Relaxed structures: Fm-3m K2S(111) on P63/mmc MoTe2(0001)

4 cells of K2S(111) on 9 of MoTe2(0001), with [01-1] along [11-20]; the film is strained by +2.1% and +2.1% in the plane and −1.7% along its normal. The learned potential PET-MAD placed the film on the substrate, for up to three pairs of terminations. DFT then relaxed up to 6 Å on each side of the interface, with the rest of the substrate held and the rest of the film rigid, and the same atoms of each slab alone.

The interface (40 K, 36 Mo, 20 S and 72 Te atoms), relaxed in r2SCAN+rVV10:
168
Lattice="10.6375 0 0 -5.3187 9.2123 0 0 0 60.48" pbc="T T F"
Te 1.768 1.024 6.85
Te 5.314 1.024 6.85
Te 8.86 1.024 6.85
Te -0.005 4.094 6.85
Te 3.541 4.094 6.85
Te 7.087 4.094 6.85
Te -1.778 7.165 6.85
Te 1.768 7.165 6.85
Te 5.314 7.165 6.85
Mo -0.007 2.048 8.64
Mo 3.539 2.048 8.64
Mo 7.085 2.048 8.64
Mo -1.78 5.119 8.64
Mo 1.766 5.119 8.64
Mo 5.312 5.119 8.64
Mo -3.553 8.19 8.64
Mo -0.007 8.19 8.64
Mo 3.539 8.19 8.64
Te 1.767 1.024 10.434
Te 5.313 1.024 10.434
Te 8.859 1.024 10.434
Te -0.006 4.094 10.434
Te 3.54 4.094 10.434
Te 7.086 4.094 10.434
Te -1.779 7.165 10.434
Te 1.767 7.165 10.434
Te 5.313 7.165 10.434
Te 0 2.047 13.912
Te 3.546 2.047 13.912
Te 7.092 2.047 13.912
Te -1.773 5.118 13.912
Te 1.773 5.118 13.912
Te 5.319 5.118 13.912
Te -3.546 8.189 13.912
Te 0 8.189 13.912
Te 3.546 8.189 13.912
Mo 1.773 1.024 15.707
Mo 5.319 1.024 15.707
Mo 8.865 1.024 15.707
Mo 0 4.094 15.707
Mo 3.546 4.094 15.707
Mo 7.092 4.094 15.707
Mo -1.773 7.165 15.707
Mo 1.773 7.165 15.707
Mo 5.319 7.165 15.707
Te 0 2.047 17.502
Te 3.546 2.047 17.502
Te 7.092 2.047 17.502
Te -1.773 5.118 17.502
Te 1.773 5.118 17.502
Te 5.319 5.118 17.502
Te -3.546 8.189 17.502
Te 0 8.189 17.502
Te 3.546 8.189 17.502
Te 1.773 1.024 21.031
Te 5.319 1.024 21.031
Te 8.865 1.024 21.031
Te 0 4.094 21.031
Te 3.546 4.094 21.031
Te 7.092 4.094 21.031
Te -1.773 7.165 21.031
Te 1.773 7.165 21.031
Te 5.319 7.165 21.031
Mo 0 2.047 22.827
Mo 3.546 2.047 22.827
Mo 7.092 2.047 22.827
Mo -1.773 5.118 22.827
Mo 1.773 5.118 22.827
Mo 5.319 5.118 22.827
Mo -3.546 8.189 22.827
Mo 0 8.189 22.827
Mo 3.546 8.189 22.827
Te 1.773 1.024 24.622
Te 5.319 1.024 24.622
Te 8.865 1.024 24.622
Te 0 4.094 24.622
Te 3.546 4.094 24.622
Te 7.092 4.094 24.622
Te -1.773 7.165 24.622
Te 1.773 7.165 24.622
Te 5.319 7.165 24.622
Te 0.008 2.053 28.108
Te 3.562 2.053 28.117
Te 7.094 2.054 28.119
Te -1.768 5.117 28.111
Te 1.785 5.118 28.109
Te 5.328 5.112 28.12
Te -3.535 8.187 28.108
Te 0.009 8.194 28.107
Te 3.553 8.189 28.107
Mo 1.787 1.027 29.898
Mo 5.328 1.018 29.914
Mo 8.868 1.026 29.9
Mo 0.01 4.107 29.901
Mo 3.551 4.099 29.917
Mo 7.104 4.099 29.92
Mo -1.755 7.163 29.899
Mo 1.776 7.164 29.897
Mo 5.327 7.161 29.902
Te 0.011 2.046 31.67
Te 3.549 2.045 31.702
Te 7.105 2.045 31.708
Te -1.759 5.123 31.713
Te 1.778 5.124 31.711
Te 5.327 5.124 31.713
Te -3.539 8.194 31.674
Te 0.01 8.185 31.711
Te 3.558 8.193 31.679
K 5.219 2.886 34.904
K 2.507 7.451 34.945
K -0.122 2.905 35.029
K -2.743 7.445 34.988
S 2.552 4.404 35.917
S 7.86 4.403 35.929
S -0.112 9.018 35.913
S 5.202 9.006 35.887
K 2.555 1.335 36.895
K 7.859 1.326 36.906
K -0.107 5.949 36.94
K 5.199 5.939 36.907
K 2.558 4.4 39.075
K 7.864 4.402 39.078
K -0.11 9.02 39.074
K 5.211 9.009 39.059
S 2.551 1.334 40.073
S 7.87 1.334 40.073
S -0.108 5.94 40.073
S 5.21 5.94 40.073
K -0.108 2.87 41.094
K 5.21 2.87 41.094
K -2.768 7.476 41.094
K 2.551 7.476 41.094
K 2.551 1.334 43.234
K 7.87 1.334 43.234
K -0.108 5.941 43.234
K 5.21 5.941 43.234
S -0.108 2.869 44.254
S 5.21 2.869 44.254
S -2.768 7.476 44.254
S 2.551 7.476 44.254
K 2.551 4.405 45.274
K 7.87 4.405 45.274
K -0.108 9.011 45.274
K 5.21 9.011 45.274
K -0.108 2.87 47.414
K 5.21 2.87 47.414
K -2.768 7.476 47.414
K 2.551 7.476 47.414
S 2.551 4.405 48.434
S 7.87 4.405 48.434
S -0.108 9.011 48.434
S 5.21 9.011 48.434
K 2.55 1.328 49.431
K 7.869 1.328 49.431
K -0.109 5.934 49.431
K 5.21 5.934 49.431
K 2.548 4.418 51.567
K 7.866 4.418 51.567
K -0.112 9.024 51.567
K 5.207 9.024 51.567
S 2.55 1.338 52.605
S 7.869 1.338 52.605
S -0.109 5.944 52.605
S 5.209 5.944 52.605
K -0.111 2.873 53.598
K 5.207 2.873 53.598
K -2.771 7.479 53.598
K 2.548 7.479 53.598

The strained slab of Fm-3m K2S(111) alone (40 K and 20 S atoms), relaxed in r2SCAN+rVV10:
60
Lattice="10.6375 0 0 -5.3187 9.2123 0 0 0 32" pbc="T T F"
K -2.762 7.494 6.649
K -0.11 2.882 6.67
K 5.209 2.891 6.66
K 2.553 7.498 6.659
S 2.561 4.418 7.662
S 7.882 4.419 7.658
S -0.105 9.022 7.654
S 5.215 9.028 7.665
K 2.562 1.349 8.69
K 7.875 1.352 8.691
K -0.101 5.96 8.696
K 5.218 5.964 8.694
K 2.565 4.406 10.836
K 7.884 4.41 10.83
K -0.095 9.016 10.83
K 5.224 9.013 10.84
S 2.564 1.337 11.826
S 7.882 1.337 11.826
S -0.096 5.943 11.826
S 5.223 5.943 11.826
K -0.096 2.872 12.846
K 5.223 2.872 12.846
K -2.755 7.478 12.846
K 2.564 7.478 12.846
K 2.564 1.337 14.986
K 7.882 1.337 14.986
K -0.096 5.943 14.986
K 5.223 5.943 14.986
S -0.096 2.872 16.006
S 5.223 2.872 16.006
S -2.755 7.478 16.006
S 2.564 7.478 16.006
K 2.564 4.408 17.027
K 7.883 4.408 17.027
K -0.096 9.014 17.027
K 5.223 9.014 17.027
K -0.096 2.872 19.167
K 5.223 2.872 19.167
K -2.755 7.478 19.167
K 2.564 7.478 19.167
S 2.564 4.407 20.187
S 7.882 4.407 20.187
S -0.096 9.013 20.187
S 5.223 9.013 20.187
K 2.563 1.33 21.183
K 7.882 1.33 21.183
K -0.096 5.936 21.183
K 5.222 5.936 21.183
K 2.56 4.42 23.32
K 7.879 4.42 23.32
K -0.099 9.027 23.32
K 5.22 9.027 23.32
S 2.563 1.341 24.357
S 7.881 1.341 24.357
S -0.097 5.947 24.357
S 5.222 5.947 24.357
K -0.099 2.875 25.351
K 5.22 2.875 25.351
K -2.758 7.481 25.351
K 2.561 7.481 25.351
